Relaxed structures from a DFT study of self-trapped holes (a peroxide at charge +2) in amorphous In-Ga oxide (In:Ga = 3:1)

They can include metastable forms and reference structures, such as a clean host or a free molecule. Learned potentials proposed many of the starting structures, and made any amorphous part.

A periodic cell (Ga18In54O108, charge +2), relaxed in r2SCAN:
180
Lattice="13.2832 0 0 0 13.2832 0 0 0 13.2832" pbc="T T T"
O 13.145 0.426 0.007
O 7.999 12.49 0.049
In 10.931 2.039 0.231
In 0.704 2.841 0.223
O 5.102 2.24 0.293
O 4.049 4.773 0.333
O 5.909 7.471 0.329
O 10.32 11.439 0.312
O 12.928 11.093 0.371
O 0.007 5.177 0.535
O 5.18 12.622 0.946
In 12.384 7.194 0.99
In 9.525 5.394 1.33
O 3.35 8.767 1.272
Ga 11.44 10.147 1.348
Ga 9.363 12.789 1.255
In 3.801 0.945 1.445
Ga 8.489 8.911 1.423
O 2.017 12.827 1.549
O 7.575 1.484 1.648
In 6.671 3.357 1.612
O 6.944 9.871 1.622
O 12.286 2.816 1.702
O 10.725 0.627 1.79
In 2.905 10.959 1.806
O 8.678 7.2 2.038
In 5.324 8.556 1.989
In 13.213 12.795 1.952
O 1.64 3.486 2.238
In 3.402 4.602 2.41
O 9.813 9.699 2.444
O 11.227 5.962 2.487
O 12.246 8.715 2.461
In 6.418 11.677 2.486
O 8.121 4.539 2.642
In 12.942 4.651 2.651
O 5.058 3.48 2.879
O 0.724 6.511 2.948
In 2.287 8.062 2.946
O 4.617 10.545 2.875
O 11.905 11.427 2.851
O 8.567 12.344 2.912
O 3.766 6.533 2.985
O 1.538 10.003 2.977
O 3.286 1.173 3.409
In 11.591 1.861 3.557
O 0.02 0.669 3.737
In 7.913 1.008 3.732
In 7.565 6.211 3.74
In 10.655 7.844 3.67
O 6.18 7.872 3.782
O 6.036 13.214 3.824
In 13.113 10.059 4.028
In 10.069 11.255 4.006
O 9.686 2.171 4.104
In 1.609 2.34 4.13
O 0.752 7.338 4.217
O 12.887 3.446 4.404
Ga 4.392 0.245 4.554
Ga 4.572 6.993 4.648
O 3.575 8.619 4.596
O 8.794 7.739 4.781
Ga 4.452 10.266 4.774
O 6.324 10.425 4.841
O 7.08 2.511 4.949
O 3 3.921 4.886
O 5.719 5.566 4.878
O 11.345 9.523 4.946
In 5.163 3.493 4.97
Ga 7.369 8.882 5.184
O 3.681 11.953 5.181
O 11.359 6.689 5.321
In 8.968 3.434 5.546
O 8.761 10.365 5.478
O 8.268 5.341 5.56
O 0.478 11.267 5.639
O 10.982 12.32 5.659
O 8.237 0.189 5.885
O 4.535 1.571 5.858
In 13.047 13.251 5.89
O 1.459 1.454 6.055
O 11.702 1.638 6.235
In 13.18 7.046 6.161
O 3.585 6.665 6.326
In 7.27 11.677 6.264
In 12.394 3.605 6.564
In 9.692 6.599 6.59
O 6.517 7.967 6.604
O 0.586 5.146 6.658
O 1.259 8.646 6.688
O 4.32 9.805 6.703
In 10.478 10.198 6.728
In 2.622 4.878 6.771
In 6.693 1.549 6.906
O 10.463 4.448 6.923
In 6.523 5.828 6.889
Ga 3.103 8.375 6.905
In 10.032 0.53 7.007
Ga 3.051 1.677 6.98
O 5.941 3.772 6.997
Ga 0.629 10.366 7.226
O 5.79 12.789 7.18
In 3.868 11.804 7.295
O 8.747 2.332 7.425
O 10.172 8.347 7.702
O 3.123 3.227 7.972
O 7.436 10.445 8.009
O 13.064 12.763 8.009
O 12.29 10.04 8.129
O 9.905 11.723 8.089
O 3.208 0.322 8.188
O 8.298 5.969 8.196
O 12.64 6.954 8.23
O 2.019 11.04 8.205
In 5.807 9.161 8.304
In 9.156 4.037 8.64
O 12.88 3.731 8.692
O 5.38 5.785 8.721
O 5.872 1.709 8.796
O 3.682 8.365 8.767
Ga 11.639 8.36 8.812
Ga 0.155 5.502 9.033
In 5.417 3.648 9.099
O 2.06 5.402 9.147
O 4.766 11.116 9.185
Ga 8.425 11.315 9.23
In 1.444 13.114 9.166
O 10.762 0.778 9.269
In 11.603 11.959 9.275
O 7.766 13.026 9.399
In 5.641 13.088 9.458
O 6.91 8.161 9.79
In 2.118 3.324 9.915
O 7.354 4.237 9.901
Ga 7.248 6.277 9.889
In 3.856 6.585 9.918
In 2.972 10.239 9.95
In 12.104 2.262 10.02
O 0.871 1.642 10.067
O 10.276 3.62 10.362
O 11.4 8.6 10.569
In 9.13 0.575 10.711
O 4.09 3.411 10.73
O 12.951 5.705 10.826
O 9.396 11.352 10.795
O 2.356 12.267 10.773
O 1.421 9.324 10.936
O 12.456 11.574 11.071
O 8.689 6.236 11.164
O 5.689 6.354 11.218
O 4.35 9.419 11.5
O 5.337 13.245 11.497
O 7.966 1.868 11.821
In 8.26 3.961 11.757
O 3 6.806 11.762
In 9.944 7.811 11.831
In 6.303 8.517 11.769
O 6.744 10.586 11.765
In 11.396 4.759 11.855
In 12.891 9.542 11.88
O 1.869 3.885 12.031
O 10.644 0.495 12.136
O 12.339 2.886 12.083
In 1.228 5.912 12.237
In 4.893 11.411 12.299
Ga 8.484 10.939 12.366
Ga 3.723 3.194 12.544
In 2.648 8.73 12.585
Ga 11.786 12.354 12.62
In 1.732 12.861 12.618
O 8.575 9.06 12.825
In 6.588 0.786 13.016
Ga 5.487 5.779 12.955
O 2.922 11.053 13.029
O 10.758 6.316 13.055
O 0.724 7.866 13.112
O 2.538 1.658 13.15
O 9.822 3.8 13.237
O 11.373 8.87 13.214
O 6.943 4.638 13.261

A periodic cell (Ga18In54O108, charge +2), relaxed in HSE06:
180
Lattice="13.2832 0 0 0 13.2832 0 0 0 13.2832" pbc="T T T"
O 13.111 0.389 0.009
In 10.949 2.05 0.205
In 0.704 2.916 0.219
O 7.954 12.447 0.151
O 5.077 2.219 0.289
O 4.047 4.763 0.324
O 5.876 7.469 0.324
O 12.932 11.07 0.357
O 10.339 11.454 0.352
O 0.07 5.179 0.561
O 5.152 12.637 0.927
In 12.397 7.194 0.991
In 9.556 5.399 1.331
O 3.356 8.765 1.276
Ga 9.381 12.789 1.275
In 3.771 0.936 1.423
Ga 8.515 8.911 1.444
Ga 11.454 10.144 1.353
In 6.675 3.36 1.621
O 2.001 12.807 1.555
O 7.543 1.49 1.667
O 12.294 2.846 1.674
O 6.973 9.861 1.681
O 10.697 0.684 1.785
In 2.906 10.948 1.817
O 8.694 7.193 2.032
In 5.338 8.573 1.989
In 13.21 12.799 1.953
O 1.654 3.493 2.262
In 3.415 4.595 2.394
In 6.432 11.707 2.417
O 11.251 5.97 2.479
O 12.259 8.714 2.466
O 9.838 9.695 2.466
O 8.128 4.559 2.616
In 12.964 4.665 2.663
O 5.083 3.527 2.89
O 4.638 10.566 2.86
O 11.917 11.438 2.851
O 8.601 12.357 2.939
O 0.73 6.519 2.985
O 3.736 6.508 3.004
In 2.301 8.06 2.96
O 1.55 9.992 2.989
O 3.305 1.164 3.39
In 11.582 1.888 3.504
O 13.276 0.687 3.72
In 7.923 1.002 3.741
In 7.576 6.212 3.735
In 10.679 7.862 3.682
O 6.182 7.846 3.766
O 6.061 13.187 3.811
In 13.121 10.081 4.022
In 10.082 11.254 4.024
In 1.62 2.33 4.117
O 9.703 2.15 4.154
O 0.762 7.328 4.218
O 12.863 3.442 4.39
Ga 4.416 0.239 4.535
Ga 4.57 6.98 4.641
O 3.612 8.622 4.572
O 8.803 7.738 4.772
Ga 4.476 10.266 4.767
O 7.086 2.498 4.948
O 3.015 3.884 4.905
O 5.722 5.567 4.903
O 11.359 9.551 4.944
O 6.336 10.398 4.877
In 5.176 3.496 4.978
Ga 7.377 8.868 5.194
O 3.716 11.95 5.181
O 11.37 6.726 5.335
O 8.776 10.366 5.498
In 8.95 3.437 5.55
O 8.271 5.346 5.552
O 0.469 11.284 5.633
O 10.981 12.335 5.673
O 4.554 1.564 5.838
O 8.234 0.184 5.913
In 13.046 13.268 5.885
O 1.48 1.43 6.012
In 13.197 7.048 6.164
O 11.728 1.638 6.309
O 3.553 6.666 6.31
In 7.276 11.669 6.266
In 12.368 3.622 6.55
O 0.58 5.139 6.624
In 9.693 6.597 6.579
O 6.532 7.956 6.617
In 2.607 4.87 6.744
O 1.264 8.658 6.679
O 4.317 9.796 6.706
In 10.488 10.187 6.735
In 6.7 1.542 6.906
Ga 3.062 1.681 6.947
O 10.444 4.46 6.907
In 6.524 5.823 6.9
Ga 3.1 8.373 6.912
In 10.035 0.544 6.994
O 5.972 3.765 6.999
Ga 0.639 10.38 7.215
O 5.799 12.778 7.18
In 3.88 11.799 7.292
O 8.752 2.343 7.422
O 10.195 8.332 7.693
O 3.107 3.229 7.942
O 7.427 10.458 8.028
O 13.116 12.753 8.004
O 3.205 0.32 8.146
O 12.302 10.038 8.118
O 9.939 11.697 8.117
O 8.293 5.965 8.198
O 12.676 6.97 8.235
O 2.034 11.036 8.2
In 5.807 9.162 8.289
In 9.15 4.043 8.632
O 12.812 3.767 8.669
O 5.349 5.755 8.715
O 5.852 1.703 8.776
O 3.681 8.357 8.765
Ga 11.652 8.361 8.815
Ga 0.143 5.5 9.043
In 5.436 3.641 9.099
O 2.041 5.384 9.152
O 4.753 11.128 9.191
Ga 8.437 11.339 9.22
In 11.654 11.981 9.244
In 1.478 13.144 9.161
O 10.786 0.774 9.289
O 7.795 13.061 9.345
In 5.675 13.082 9.439
O 6.862 8.153 9.794
In 2.149 3.331 9.901
O 7.361 4.243 9.914
Ga 7.267 6.283 9.906
In 3.846 6.578 9.902
In 2.952 10.237 9.94
O 0.874 1.686 9.996
In 12.111 2.283 9.99
O 10.258 3.62 10.345
O 11.39 8.589 10.571
In 9.14 0.548 10.711
O 4.099 3.38 10.723
O 12.935 5.693 10.832
O 9.283 11.401 10.848
O 2.316 12.283 10.789
O 1.408 9.361 10.963
O 12.384 11.552 11.07
O 5.678 6.344 11.217
O 8.703 6.252 11.169
O 4.295 9.429 11.487
O 5.398 13.212 11.477
O 2.972 6.821 11.726
O 7.963 1.832 11.822
In 8.242 3.921 11.763
In 11.355 4.758 11.812
In 6.213 8.494 11.754
In 9.948 7.816 11.854
In 12.873 9.546 11.88
O 6.669 10.525 11.887
O 1.88 3.896 12.012
O 12.337 2.901 12.06
O 10.608 0.486 12.168
In 1.219 5.915 12.218
In 4.845 11.424 12.284
Ga 8.407 10.926 12.408
Ga 3.718 3.184 12.538
In 2.627 8.727 12.591
Ga 11.762 12.342 12.627
In 1.693 12.841 12.638
O 8.613 9.077 12.858
In 6.583 0.779 13.029
Ga 5.487 5.767 12.955
O 10.784 6.303 13.047
O 2.913 11.062 13.046
O 0.72 7.851 13.102
O 2.494 1.668 13.162
O 9.814 3.802 13.224
O 6.918 4.601 13.245
O 11.384 8.857 13.226

A periodic cell (Ga18In54O108, charge +1, net moment 1 μB), relaxed in r2SCAN:
180
Lattice="13.2832 0 0 0 13.2832 0 0 0 13.2832" pbc="T T T"
O 6.922 4.726 0.031
O 13.194 0.374 0.063
In 0.702 2.627 0.123
In 10.873 2.033 0.151
O 5.125 2.289 0.237
O 3.98 4.781 0.282
O 13.05 5.134 0.3
O 5.75 7.514 0.348
O 12.915 11.06 0.333
O 10.307 11.443 0.282
In 12.302 7.15 0.875
O 5.221 12.641 0.962
Ga 9.331 12.774 1.21
Ga 11.405 10.211 1.321
In 3.828 1.048 1.414
In 9.537 5.374 1.366
O 3.093 8.798 1.426
O 2.196 12.938 1.422
Ga 8.441 8.857 1.462
O 12.251 2.822 1.597
In 6.613 3.395 1.624
O 10.554 0.726 1.739
O 7.493 1.506 1.662
O 6.893 9.786 1.713
In 2.937 10.986 1.826
In 0.182 12.554 2.041
O 1.691 3.183 2.061
O 8.654 7.149 2.085
In 5.176 8.488 2.079
In 3.226 4.711 2.349
O 9.856 9.596 2.425
In 13.061 4.618 2.495
O 1.416 5.899 2.51
O 11.306 5.96 2.458
O 12.358 8.6 2.474
In 6.413 11.646 2.491
O 8.133 4.505 2.68
O 4.946 3.577 2.817
O 11.792 11.423 2.798
O 4.013 6.624 2.91
O 4.614 10.532 2.898
O 1.226 10.865 2.865
O 8.551 12.306 2.873
In 2.139 7.77 2.983
O 3.35 1.142 3.408
In 11.601 1.829 3.392
O 0.005 0.618 3.705
In 7.928 1.004 3.709
In 10.666 7.839 3.686
In 7.548 6.208 3.758
O 6.207 7.907 3.864
O 6.09 13.155 3.888
In 1.614 2.276 4.039
In 10.047 11.244 4
In 13.123 10.147 4.127
O 9.743 2.078 4.179
O 12.891 3.412 4.284
O 0.553 8.145 4.276
O 3.486 8.636 4.515
Ga 4.428 0.221 4.558
Ga 4.591 7.043 4.667
O 8.805 7.746 4.813
Ga 4.414 10.247 4.801
O 7.07 2.537 4.892
In 5.125 3.502 4.902
O 2.971 3.902 4.854
O 5.704 5.571 4.913
O 11.29 9.574 4.927
O 6.285 10.417 4.911
Ga 7.36 8.884 5.214
O 3.703 11.954 5.225
O 11.38 6.708 5.314
In 8.975 3.441 5.501
O 8.742 10.386 5.481
O 8.271 5.342 5.56
O 0.477 11.3 5.749
O 10.981 12.338 5.66
In 13.055 0.008 5.902
O 8.226 0.213 5.888
O 4.566 1.571 5.85
O 1.48 1.442 5.992
In 13.215 7.175 6.089
O 11.767 1.672 6.326
O 3.552 6.701 6.304
In 7.264 11.699 6.27
In 12.409 3.683 6.431
O 0.597 5.24 6.443
In 9.709 6.62 6.585
O 6.521 7.961 6.644
In 2.599 4.885 6.72
O 4.288 9.78 6.715
In 10.468 10.236 6.739
In 10.05 0.578 6.947
In 6.681 1.586 6.876
Ga 3.047 1.686 6.933
O 10.472 4.467 6.88
In 6.534 5.811 6.886
O 1.274 8.67 6.897
O 5.921 3.748 6.986
Ga 3.094 8.369 7.016
O 5.821 12.816 7.248
Ga 0.632 10.412 7.333
In 3.895 11.811 7.332
O 8.748 2.361 7.403
O 10.163 8.379 7.713
O 3.121 3.239 7.924
O 7.435 10.482 8.019
O 13.082 12.754 8.039
O 9.892 11.761 8.11
O 3.22 0.354 8.163
O 8.313 5.985 8.183
O 12.6 6.958 8.156
O 12.268 10.058 8.177
In 5.825 9.175 8.317
O 2.056 11.068 8.267
O 12.956 3.788 8.565
In 9.175 4.065 8.62
O 5.421 5.791 8.732
O 3.721 8.356 8.827
Ga 11.635 8.363 8.82
O 6.063 1.697 8.867
Ga 0.145 5.558 8.996
In 5.451 3.621 9.088
O 2.06 5.447 9.066
O 10.765 0.842 9.22
O 4.797 11.104 9.198
In 1.475 13.132 9.168
Ga 8.488 11.2 9.297
In 11.589 11.999 9.287
In 5.742 13.058 9.492
O 7.844 12.871 9.733
O 6.898 8.176 9.811
In 12.137 2.346 9.896
In 2.107 3.37 9.852
O 7.37 4.248 9.889
Ga 7.203 6.292 9.854
In 3.867 6.559 9.943
O 0.879 1.68 9.995
In 3.005 10.242 10.002
O 10.302 3.614 10.328
In 9.154 0.887 10.627
O 11.485 8.46 10.605
O 4.078 3.505 10.674
O 12.959 5.672 10.775
O 9.46 10.751 10.761
O 2.402 12.275 10.761
O 1.428 9.349 10.966
O 8.621 6.272 11.14
O 12.451 11.589 11.066
O 5.669 6.357 11.237
O 4.336 9.4 11.546
O 5.322 13.255 11.508
In 8.236 4.109 11.782
O 2.969 6.815 11.768
In 9.874 7.867 11.776
In 6.282 8.51 11.797
O 6.723 10.571 11.792
O 7.97 1.992 11.865
In 11.477 4.752 11.939
In 12.883 9.547 11.882
O 12.322 2.794 12.004
O 1.828 3.859 11.985
O 10.601 0.447 12.088
In 1.217 5.881 12.226
Ga 8.488 10.898 12.325
In 4.912 11.42 12.349
Ga 3.701 3.212 12.486
In 2.618 8.728 12.639
Ga 11.82 12.383 12.631
In 1.808 12.86 12.597
O 8.511 9.011 12.88
In 6.603 0.8 13.003
O 2.616 1.633 12.975
Ga 5.418 5.804 12.979
O 10.627 6.349 13.013
O 2.944 11.007 13.039
O 0.67 7.838 13.072
O 9.823 3.832 13.215
O 11.348 8.883 13.262
O 8.001 12.482 13.261

A periodic cell (Ga18In54O108, charge +1, net moment 1 μB), relaxed in HSE06:
180
Lattice="13.2832 0 0 0 13.2832 0 0 0 13.2832" pbc="T T T"
O 6.902 4.7 0.013
O 11.372 8.908 0.003
O 13.193 0.384 0.056
In 10.877 2.063 0.129
In 0.703 2.627 0.104
O 5.115 2.267 0.237
O 3.98 4.764 0.271
O 13.046 5.154 0.287
O 12.92 11.089 0.322
O 10.325 11.489 0.295
O 5.716 7.508 0.359
In 12.293 7.161 0.859
O 5.221 12.646 0.954
Ga 9.33 12.793 1.213
Ga 11.394 10.257 1.308
In 3.823 1.022 1.396
In 9.557 5.398 1.365
O 3.085 8.79 1.429
O 2.191 12.924 1.425
Ga 8.458 8.859 1.52
O 12.263 2.834 1.571
In 6.611 3.395 1.621
O 10.515 0.787 1.72
O 7.474 1.511 1.667
O 6.909 9.769 1.806
In 2.921 10.966 1.838
In 0.181 12.556 2.044
O 1.698 3.179 2.051
O 8.709 7.159 2.148
In 5.173 8.487 2.098
In 3.237 4.704 2.328
O 11.324 5.954 2.438
O 9.892 9.604 2.446
In 13.072 4.624 2.474
O 1.439 5.876 2.515
O 12.386 8.554 2.519
In 6.41 11.654 2.47
O 8.122 4.537 2.643
O 4.967 3.618 2.824
O 11.799 11.425 2.802
O 4.014 6.614 2.918
O 4.612 10.542 2.895
O 1.217 10.883 2.872
O 8.572 12.32 2.882
In 2.15 7.746 2.987
O 3.374 1.143 3.387
In 11.592 1.857 3.36
O 13.261 0.632 3.681
In 7.93 1.006 3.707
In 10.664 7.849 3.702
In 7.555 6.203 3.771
O 6.213 7.881 3.87
O 6.105 13.143 3.877
In 1.619 2.272 4.009
In 10.059 11.25 4.016
In 13.133 10.144 4.131
O 9.747 2.077 4.196
O 0.542 8.139 4.234
O 12.879 3.419 4.258
Ga 4.443 0.22 4.542
O 3.514 8.633 4.5
Ga 4.594 7.03 4.671
O 8.804 7.751 4.842
Ga 4.426 10.246 4.806
O 7.075 2.53 4.893
In 5.132 3.501 4.903
O 2.982 3.868 4.866
O 5.702 5.562 4.943
O 11.299 9.594 4.933
O 6.29 10.403 4.95
Ga 7.351 8.871 5.231
O 3.736 11.957 5.235
O 11.378 6.736 5.324
In 8.964 3.443 5.503
O 8.756 10.397 5.495
O 8.269 5.34 5.559
O 0.46 11.313 5.744
O 10.974 12.352 5.689
O 4.583 1.564 5.837
In 13.059 0.024 5.886
O 8.224 0.215 5.918
O 1.496 1.419 5.934
In 13.224 7.184 6.071
O 11.784 1.686 6.327
O 3.527 6.694 6.293
In 7.279 11.692 6.288
In 12.392 3.705 6.403
O 0.592 5.247 6.401
In 9.706 6.626 6.584
In 2.58 4.877 6.693
O 6.508 7.947 6.656
O 4.276 9.782 6.722
In 10.476 10.228 6.747
In 10.06 0.617 6.918
In 6.685 1.584 6.877
Ga 3.045 1.694 6.891
O 10.46 4.479 6.859
In 6.532 5.798 6.902
O 1.28 8.68 6.865
O 5.933 3.729 7.004
Ga 3.091 8.363 7.011
Ga 0.655 10.413 7.314
In 3.911 11.818 7.339
O 5.843 12.809 7.268
O 8.76 2.381 7.398
O 10.194 8.371 7.713
O 3.088 3.237 7.891
O 7.422 10.483 8.036
O 13.126 12.799 8.027
O 3.215 0.363 8.121
O 8.309 5.985 8.18
O 12.646 6.983 8.151
O 12.295 10.067 8.166
O 9.918 11.703 8.168
In 5.809 9.178 8.305
O 2.064 11.079 8.262
O 12.903 3.817 8.526
In 9.184 4.081 8.613
O 5.42 5.762 8.747
O 3.709 8.347 8.818
Ga 11.665 8.372 8.822
O 6.125 1.674 8.881
Ga 0.141 5.556 8.989
In 5.492 3.596 9.107
O 2.052 5.427 9.066
O 10.767 0.863 9.21
O 4.786 11.111 9.206
In 11.65 12.037 9.233
In 1.507 13.174 9.162
Ga 8.519 11.121 9.324
In 5.809 13.028 9.494
In 2.135 3.375 9.842
O 6.827 8.172 9.817
O 7.888 12.784 9.831
O 0.875 1.725 9.945
In 12.134 2.386 9.877
O 7.387 4.256 9.896
Ga 7.196 6.301 9.861
In 3.858 6.558 9.926
In 2.978 10.249 9.995
O 10.309 3.651 10.312
In 9.165 0.884 10.623
O 11.493 8.443 10.608
O 4.09 3.452 10.663
O 12.961 5.655 10.765
O 9.332 10.506 10.813
O 2.353 12.285 10.771
O 1.407 9.392 10.99
O 8.6 6.309 11.144
O 12.36 11.575 11.056
O 5.639 6.352 11.245
O 4.273 9.407 11.531
O 5.356 13.23 11.497
O 2.935 6.823 11.731
In 8.238 4.118 11.783
In 9.846 7.925 11.765
In 6.185 8.485 11.79
O 7.98 1.992 11.854
In 11.472 4.781 11.934
In 12.858 9.559 11.877
O 6.638 10.505 11.942
O 12.319 2.819 11.986
O 1.838 3.855 11.979
O 10.6 0.474 12.084
In 1.207 5.874 12.209
Ga 8.41 10.851 12.364
In 4.865 11.435 12.354
Ga 3.7 3.192 12.48
In 2.587 8.722 12.637
Ga 11.812 12.405 12.625
In 1.786 12.847 12.615
In 6.609 0.799 12.995
O 2.604 1.621 12.974
Ga 5.413 5.794 12.985
O 10.615 6.383 12.992
O 8.528 9.006 12.963
O 0.664 7.825 13.064
O 2.933 11.012 13.058
O 9.825 3.861 13.205
O 7.993 12.464 13.277
